Relaxed structures: P63/mmc Re(10-10) on P-4m2 InGaSb2(100) [zincblende (110)]

7 cells of Re(10-10) on 3 of InGaSb2(100), with [0001] along [010]; the film is strained by −0.1% and −0.5% in the plane and +0.4% along its normal. The learned potential PET-MAD placed the film on the substrate, for up to three pairs of terminations. DFT then relaxed up to 6 Å on each side of the interface, with the rest of the substrate held and the rest of the film rigid, and the same atoms of each slab alone.

The interface (Ga15In15Re70Sb30), relaxed in r2SCAN+rVV10:
130
Lattice="4.4447 0 0 0 19.1647 0 0 0 46.08" pbc="T T F"
Sb 2.215 4.46 7.006
Sb 2.215 10.848 7.006
Sb 2.215 17.236 7.006
In 4.438 5.939 7.757
In 4.438 12.327 7.757
In 4.438 18.715 7.757
Sb 0.003 1.752 9.448
Ga 2.228 3.246 9.388
Sb 0.003 8.14 9.448
Ga 2.228 9.634 9.388
Sb 0.003 14.528 9.448
Ga 2.228 16.023 9.388
In 0 0 11.666
Sb 2.222 4.681 11.666
In 0 6.388 11.666
Sb 2.222 11.069 11.666
In 0 12.776 11.666
Sb 2.222 17.457 11.666
Sb 0 1.708 13.888
Ga 2.222 3.194 13.888
Sb 0 8.096 13.888
Ga 2.222 9.582 13.888
Sb 0 14.484 13.888
Ga 2.222 15.971 13.888
In 0 0 16.11
Sb 2.222 4.681 16.11
In 0 6.388 16.11
Sb 2.222 11.069 16.11
In 0 12.776 16.11
Sb 2.222 17.457 16.11
Sb 0 1.708 18.333
Ga 2.222 3.194 18.333
Sb 0 8.096 18.333
Ga 2.222 9.582 18.333
Sb 0 14.484 18.333
Ga 2.222 15.971 18.333
In 0 0 20.555
Sb 2.222 4.681 20.555
In 0 6.388 20.555
Sb 2.222 11.069 20.555
In 0 12.776 20.555
Sb 2.222 17.457 20.555
Ga 2.227 9.53 22.749
Sb 0.073 14.496 22.723
Ga 2.308 15.917 22.694
Sb 4.426 1.759 22.773
Ga 2.197 3.219 22.771
Sb 4.44 8.06 22.875
Sb 2.303 17.437 24.823
Sb 2.217 11.098 24.918
In 4.43 12.777 24.902
In 0.063 19.115 24.89
Sb 2.207 4.737 24.962
In 4.432 6.511 25.29
Sb 1.049 14.359 27.028
Sb 1.468 1.09 27.125
Ga 1.452 3.865 27.319
Sb 2.081 7.768 27.259
Ga 2.255 16.691 27.362
Ga 2.025 10.644 27.505
Re 4.331 16.093 28.941
Re 4.282 2.387 28.963
Re 4.277 5.057 29.018
Re 4.296 7.803 28.993
Re 4.28 10.579 29.008
Re 4.359 18.791 29
Re 4.233 13.265 29.061
Re 2.155 0.971 29.806
Re 2.12 3.726 29.839
Re 2.062 6.411 29.773
Re 2.067 9.167 29.772
Re 2.045 11.931 29.819
Re 2.109 14.646 29.768
Re 2.124 17.416 29.819
Re 4.33 0.988 31.315
Re 4.315 3.72 31.334
Re 4.294 6.453 31.338
Re 4.299 9.194 31.31
Re 4.303 14.686 31.289
Re 4.289 11.922 31.385
Re 4.327 17.411 31.356
Re 2.076 7.823 32.122
Re 2.077 10.548 32.125
Re 2.084 13.319 32.137
Re 2.102 16.044 32.127
Re 2.111 18.793 32.147
Re 2.116 2.35 32.163
Re 2.09 5.089 32.151
Re 4.32 2.351 33.732
Re 4.309 5.092 33.736
Re 4.302 7.827 33.72
Re 4.303 10.567 33.74
Re 4.306 13.312 33.721
Re 4.316 16.04 33.73
Re 4.323 18.782 33.73
Re 2.089 0.985 34.53
Re 2.089 3.723 34.53
Re 2.089 6.46 34.53
Re 2.089 9.198 34.53
Re 2.089 11.936 34.53
Re 2.089 14.674 34.53
Re 2.089 17.412 34.53
Re 4.309 0.984 36.138
Re 4.309 3.722 36.138
Re 4.309 6.46 36.138
Re 4.309 9.197 36.138
Re 4.309 11.935 36.138
Re 4.309 14.673 36.138
Re 4.309 17.411 36.138
Re 2.089 2.353 36.952
Re 2.089 5.091 36.952
Re 2.089 7.829 36.952
Re 2.089 10.567 36.952
Re 2.089 13.304 36.952
Re 2.089 16.042 36.952
Re 2.089 18.78 36.952
Re 4.312 2.357 38.536
Re 4.312 5.095 38.536
Re 4.312 7.833 38.536
Re 4.312 10.57 38.536
Re 4.312 13.308 38.536
Re 4.312 16.046 38.536
Re 4.312 18.784 38.536
Re 2.086 0.98 39.182
Re 2.086 3.717 39.182
Re 2.086 6.455 39.182
Re 2.086 9.193 39.182
Re 2.086 11.931 39.182
Re 2.086 14.669 39.182
Re 2.086 17.407 39.182

The strained slab of P63/mmc Re(10-10) alone (Re70), relaxed in r2SCAN+rVV10:
70
Lattice="4.4447 0 0 0 19.1647 0 0 0 24" pbc="T T F"
Re 4.333 2.367 6.949
Re 4.333 5.105 6.949
Re 4.333 7.843 6.949
Re 4.333 10.58 6.949
Re 4.333 13.318 6.949
Re 4.333 16.056 6.949
Re 4.333 18.794 6.949
Re 2.111 1.001 7.613
Re 2.111 3.739 7.613
Re 2.111 6.476 7.613
Re 2.111 9.214 7.613
Re 2.111 11.952 7.613
Re 2.111 14.69 7.613
Re 2.111 17.427 7.613
Re 4.333 1 9.207
Re 4.332 3.738 9.207
Re 4.333 6.476 9.207
Re 4.333 9.214 9.207
Re 4.333 11.952 9.207
Re 4.333 14.689 9.207
Re 4.333 17.427 9.207
Re 2.11 2.369 9.99
Re 2.11 5.107 9.99
Re 2.11 7.845 9.99
Re 2.11 10.583 9.99
Re 2.11 13.32 9.99
Re 2.11 16.058 9.99
Re 2.11 18.796 9.99
Re 4.332 2.369 11.601
Re 4.332 5.107 11.601
Re 4.332 7.844 11.601
Re 4.332 10.582 11.601
Re 4.332 13.32 11.601
Re 4.332 16.058 11.601
Re 4.332 18.796 11.601
Re 2.111 1 12.389
Re 2.111 3.738 12.389
Re 2.111 6.476 12.389
Re 2.111 9.213 12.389
Re 2.111 11.951 12.389
Re 2.111 14.689 12.389
Re 2.111 17.427 12.389
Re 4.331 0.999 13.997
Re 4.331 3.737 13.997
Re 4.331 6.475 13.997
Re 4.331 9.213 13.997
Re 4.331 11.95 13.997
Re 4.331 14.688 13.997
Re 4.331 17.426 13.997
Re 2.111 2.369 14.811
Re 2.111 5.106 14.811
Re 2.111 7.844 14.811
Re 2.111 10.582 14.811
Re 2.111 13.32 14.811
Re 2.111 16.058 14.811
Re 2.111 18.795 14.811
Re 4.334 2.372 16.395
Re 4.334 5.11 16.395
Re 4.334 7.848 16.395
Re 4.334 10.586 16.395
Re 4.334 13.324 16.395
Re 4.334 16.061 16.395
Re 4.334 18.799 16.395
Re 2.108 0.995 17.041
Re 2.108 3.733 17.041
Re 2.108 6.471 17.041
Re 2.108 9.209 17.041
Re 2.108 11.946 17.041
Re 2.108 14.684 17.041
Re 2.108 17.422 17.041

The interface (Ga15In15Re70Sb30), relaxed in r2SCAN+rVV10:
130
Lattice="4.4447 0 0 0 19.1647 0 0 0 46.08" pbc="T T F"
Sb 4.442 1.559 6.711
Sb 4.442 7.947 6.711
Sb 4.442 14.336 6.711
Ga 2.219 2.757 7.571
Ga 2.219 9.146 7.571
Ga 2.219 15.534 7.571
In 0.003 0.08 9.144
In 0.003 6.468 9.144
In 0.003 12.856 9.144
Sb 2.222 4.736 9.304
Sb 2.222 11.124 9.304
Sb 2.222 17.512 9.304
Sb 0 1.708 11.471
Ga 2.222 3.194 11.471
Sb 0 8.096 11.471
Ga 2.222 9.582 11.471
Sb 0 14.484 11.471
Ga 2.222 15.971 11.471
In 0 0 13.694
Sb 2.222 4.681 13.694
In 0 6.388 13.694
Sb 2.222 11.069 13.694
In 0 12.776 13.694
Sb 2.222 17.457 13.694
Sb 0 1.708 15.916
Ga 2.222 3.194 15.916
Sb 0 8.096 15.916
Ga 2.222 9.582 15.916
Sb 0 14.484 15.916
Ga 2.222 15.971 15.916
In 0 0 18.138
Sb 2.222 4.681 18.138
In 0 6.388 18.138
Sb 2.222 11.069 18.138
In 0 12.776 18.138
Sb 2.222 17.457 18.138
Sb 0 1.708 20.361
Ga 2.222 3.194 20.361
Sb 0 8.096 20.361
Ga 2.222 9.582 20.361
Sb 0 14.484 20.361
Ga 2.222 15.971 20.361
Sb 2.238 11.152 22.443
Sb 2.138 4.72 22.525
In 4.358 6.394 22.583
In 0.032 12.802 22.579
In 4.441 0.028 22.676
Sb 2.233 17.439 22.668
Ga 2.09 9.6 24.521
Sb 4.304 8.177 24.742
Ga 2.119 3.38 24.802
Ga 2.451 15.798 24.807
Sb 4.336 1.868 24.895
Sb 0.201 14.297 24.909
Sb 1.864 5.174 26.865
Sb 2.009 10.822 26.878
In 4.178 12.825 27.311
Sb 3.161 16.581 27.334
In 4.104 7.26 27.367
In 4.045 1.103 27.551
Re 1.89 6.686 29.208
Re 1.868 9.413 29.201
Re 1.885 12.24 29.217
Re 1.876 14.947 29.203
Re 1.755 17.748 29.239
Re 1.834 1.233 29.336
Re 1.859 3.896 29.25
Re 4.103 8.101 30.03
Re 4.105 10.783 30.037
Re 4.097 13.546 30.042
Re 4.106 16.282 30.006
Re 4.073 2.653 30.053
Re 4.093 5.329 30.06
Re 4.042 19.031 30.09
Re 1.858 5.337 31.532
Re 1.86 10.822 31.514
Re 1.846 16.295 31.52
Re 1.865 8.083 31.603
Re 1.861 13.561 31.601
Re 1.835 19.03 31.633
Re 1.851 2.61 31.664
Re 4.069 1.23 32.392
Re 4.077 3.978 32.401
Re 4.083 6.72 32.393
Re 4.088 9.452 32.384
Re 4.082 12.191 32.388
Re 4.085 14.925 32.387
Re 4.081 17.643 32.4
Re 1.846 1.24 34.011
Re 1.852 3.994 33.986
Re 1.857 6.716 33.965
Re 1.859 9.458 33.974
Re 1.857 12.188 33.966
Re 1.855 14.928 33.971
Re 1.848 17.653 33.977
Re 4.076 2.61 34.78
Re 4.076 5.348 34.78
Re 4.076 8.085 34.78
Re 4.076 10.823 34.78
Re 4.076 13.561 34.78
Re 4.076 16.299 34.78
Re 4.076 19.037 34.78
Re 1.852 2.609 36.388
Re 1.852 5.347 36.388
Re 1.852 8.085 36.388
Re 1.852 10.822 36.388
Re 1.852 13.56 36.388
Re 1.852 16.298 36.388
Re 1.852 19.036 36.388
Re 4.076 1.24 37.202
Re 4.076 3.978 37.202
Re 4.076 6.716 37.202
Re 4.076 9.454 37.202
Re 4.076 12.192 37.202
Re 4.076 14.929 37.202
Re 4.076 17.667 37.202
Re 1.855 1.244 38.786
Re 1.855 3.982 38.786
Re 1.855 6.72 38.786
Re 1.855 9.458 38.786
Re 1.855 12.195 38.786
Re 1.855 14.933 38.786
Re 1.855 17.671 38.786
Re 4.074 2.605 39.433
Re 4.074 5.343 39.433
Re 4.074 8.08 39.433
Re 4.074 10.818 39.433
Re 4.074 13.556 39.433
Re 4.074 16.294 39.433
Re 4.074 19.032 39.433
